Relaxed crystal structures

LiMgTiSbO6 (R3), relaxed in r2SCAN+U:
{"group": "R3", "cell": {"a": 5.131, "c": 14.062}, "sites": [["Ti", "3a", 0, 0, 0.147], ["Mg", "3a", 0, 0, 0.3521], ["Li", "3a", 0, 0, 0.627], ["Sb", "3a", 0, 0, 0.8467], ["O", "9b", 0.3094, 0.0259, 0.2458], ["O", "9b", 0.683, 0.9857, 0.7568]]}

Mg2Pd3Ti2O12 (C2/m), relaxed in r2SCAN+U:
{"group": "C2/m", "cell": {"a": 9.831, "b": 8.944, "c": 5.208, "beta": 99.56}, "sites": [["Ti", "4h", 0, 0.1581, 0.5], ["Pd", "4g", 0, 0.3268, 0], ["Pd", "2d", 0, 0.5, 0.5], ["Mg", "4i", 0.185, 0, 0.0708], ["O", "4i", 0.113, 0, 0.406], ["O", "8j", 0.1018, 0.3307, 0.3639], ["O", "8j", 0.1061, 0.1723, 0.8548], ["O", "4i", 0.1076, 0.5, 0.8623]]}

Mg2Pd3Ti2O12 (P-1), relaxed in r2SCAN+U:
{"group": "P-1", "cell": {"a": 5.177, "b": 8.874, "c": 5.502, "alpha": 71.23, "beta": 116.78, "gamma": 89.91}, "sites": [["Ti", "2i", 0.4635, 0.171, 0.9278], ["Mg", "2i", 0.2133, 0.9188, 0.4371], ["Pd", "2i", -0.0021, 0.3272, 0.0046], ["Pd", "1e", 0.5, 0.5, 0], ["O", "2i", 0.4938, 0.9653, 0.2534], ["O", "2i", 0.441, 0.2817, 0.2122], ["O", "2i", 0.4392, 0.6212, 0.226], ["O", "2i", 0.9026, 0.1265, 0.2236], ["O", "2i", 0.9413, 0.7889, 0.2259], ["O", "2i", 0.9371, 0.4587, 0.2169]]}

Mg2Pd3Ti2O12 (P-1), relaxed in r2SCANh:
{"group": "P-1", "cell": {"a": 5.15, "b": 8.833, "c": 5.495, "alpha": 71.18, "beta": 116.69, "gamma": 89.92}, "sites": [["Ti", "2i", 0.4644, 0.1708, 0.9284], ["Mg", "2i", 0.2127, 0.9174, 0.4377], ["Pd", "2i", -0.0016, 0.3272, 0.0052], ["Pd", "1e", 0.5, 0.5, 0], ["O", "2i", 0.4935, 0.9645, 0.2524], ["O", "2i", 0.4407, 0.2823, 0.2122], ["O", "2i", 0.438, 0.6214, 0.2238], ["O", "2i", 0.904, 0.1268, 0.2239], ["O", "2i", 0.9395, 0.7885, 0.2238], ["O", "2i", 0.9365, 0.4588, 0.2154]]}

PdO2 (P-3m1), relaxed in r2SCAN+U:
{"group": "P-3m1", "cell": {"a": 3.053, "c": 4.386}, "sites": [["Pd", "1a", 0, 0, 0], ["O", "2d", "1/3", "2/3", 0.2212]]}

Mg2Pd3Ti2O12 (P2/m), relaxed in r2SCAN+U:
{"group": "P2/m", "cell": {"a": 5.315, "b": 8.896, "c": 5.313, "beta": 112.33}, "sites": [["Mg", "1a", 0, 0, 0], ["Mg", "1g", 0.5, 0, 0.5], ["Ti", "2j", 0.5, 0.166, 0], ["Pd", "2i", 0, 0.3293, 0], ["Pd", "1e", 0.5, 0.5, 0], ["O", "2m", 0.6957, 0, 0.2338], ["O", "4o", 0.2587, 0.1601, 0.2008], ["O", "4o", 0.7462, 0.331, 0.1984], ["O", "2n", 0.2429, 0.5, 0.1979]]}

Mg3Pd5Ti3O19 (P-1), relaxed in r2SCAN+U:
{"group": "P-1", "cell": {"a": 5.186, "b": 28.377, "c": 5.469, "alpha": 70.54, "beta": 117.75, "gamma": 95.21}, "sites": [["Ti", "2i", 0.4858, 0.0562, 0.9188], ["Ti", "2i", 0.0726, 0.0985, 0.0437], ["Ti", "2i", 0.0531, 0.2078, 0.8981], ["Mg", "2i", 0.2121, 0.9776, 0.4409], ["Mg", "2i", 0.769, 0.1342, 0.3992], ["Mg", "2i", 0.643, 0.8188, 0.4731], ["Pd", "2i", 0.6158, 0.2574, -0.0167], ["Pd", "2i", 0.1489, 0.3111, -0.0119], ["Pd", "2i", 0.6779, 0.365, -0.0091], ["Pd", "2i", 0.2069, 0.419, -0.0047], ["Pd", "2i", 0.7356, 0.473, -0.0017], ["O", "2i", 0.481, 0.9902, 0.2432], ["O", "2i", 0.9402, 0.0423, 0.2306], ["O", "2i", 0.9236, 0.93, 0.2544], ["O", "2i", 0.0483, 0.1454, 0.2124], ["O", "2i", 0.4876, 0.1953, 0.1959], ["O", "2i", 0.4824, 0.0852, 0.2185], ["O", "2i", 0.9231, 0.8342, 0.2865], ["O", "2i", 0.376, 0.8871, 0.2607], ["O", "2i", 0.3461, 0.7791, 0.254], ["O", "2i", 0.0531, 0.2436, 0.1922], ["O", "2i", 0.5845, 0.2986, 0.2041], ["O", "2i", 0.1135, 0.3524, 0.2077], ["O", "2i", 0.6424, 0.4064, 0.2104], ["O", "2i", 0.1711, 0.4605, 0.2141], ["O", "2i", 0.8157, 0.7272, 0.2456], ["O", "2i", 0.2844, 0.6764, 0.2286], ["O", "2i", 0.7581, 0.6225, 0.2239], ["O", "2i", 0.2285, 0.5685, 0.2209], ["O", "2i", 0.6999, 0.5145, 0.2172]]}

Mg3Pd5Ti3O19 (P-1), relaxed in r2SCAN+U:
{"group": "P-1", "cell": {"a": 5.078, "b": 27.091, "c": 7.271, "alpha": 39.2, "beta": 89.61, "gamma": 95.27}, "sites": [["Pd", "1a", 0, 0, 0], ["Pd", "1b", 0, 0, 0.5], ["Pd", "2i", 0.1009, 0.2129, -0.0347], ["Pd", "2i", 0.2299, 0.4226, -0.0024], ["Pd", "2i", 0.1074, 0.2145, 0.4686], ["Pd", "2i", 0.2151, 0.4219, 0.4915], ["Ti", "2i", 0.5254, 0.0711, 0.9523], ["Ti", "2i", 0.6287, 0.2525, 0.0361], ["Ti", "2i", 0.698, 0.3871, 0.9125], ["Mg", "2i", 0.5388, 0.0711, 0.4396], ["Mg", "2i", 0.6278, 0.256, 0.5352], ["Mg", "2i", 0.7011, 0.384, 0.4144], ["O", "2i", 0.8108, 0.0005, 0.2479], ["O", "2i", 0.3628, 0.0426, 0.2704], ["O", "2i", 0.8915, 0.1078, 0.2237], ["O", "2i", 0.3972, 0.1676, 0.2059], ["O", "2i", 0.9343, 0.2116, 0.2228], ["O", "2i", 0.4829, 0.2684, 0.2298], ["O", "2i", 0.9765, 0.3196, 0.2274], ["O", "2i", 0.5385, 0.3695, 0.2109], ["O", "2i", 0.0685, 0.4269, 0.2316], ["O", "2i", 0.5556, 0.475, 0.2409], ["O", "2i", 0.076, 0.525, 0.256], ["O", "2i", 0.6134, 0.577, 0.2581], ["O", "2i", 0.1625, 0.6326, 0.2645], ["O", "2i", 0.6496, 0.6805, 0.2769], ["O", "2i", 0.2123, 0.7331, 0.2527], ["O", "2i", 0.7363, 0.7919, 0.2677], ["O", "2i", 0.241, 0.8381, 0.2911], ["O", "2i", 0.7755, 0.8936, 0.2601], ["O", "2i", 0.3241, 0.9578, 0.2087]]}
